Relaxed structures: Sn2CO2

In Sn2CO2, every Sn atom was replaced by Ge or Pb. Each began in the structure of Sn2CO2, and the atoms and the lattice relaxed within its symmetry.

Ge2CO2 (I-4m2), relaxed in PBE+D3(BJ) (GPAW):
{"group": "I-4m2", "cell": {"a": 3.139, "c": 12.44}, "sites": [["C", "2b", 0, 0, 0.5], ["Ge", "4f", 0, 0.5, 0.5926], ["O", "4e", 0, 0, 0.1685]]}

Pb2CO2 (I-4m2), held on the lattice of Sn2CO2, relaxed in PBE+D3(BJ) (GPAW):
{"group": "I-4m2", "cell": {"a": 3.498, "c": 11.835}, "sites": [["C", "2b", 0, 0, 0.5], ["O", "4e", 0, 0, 0.2077], ["Pb", "4f", 0, 0.5, 0.6122]]}
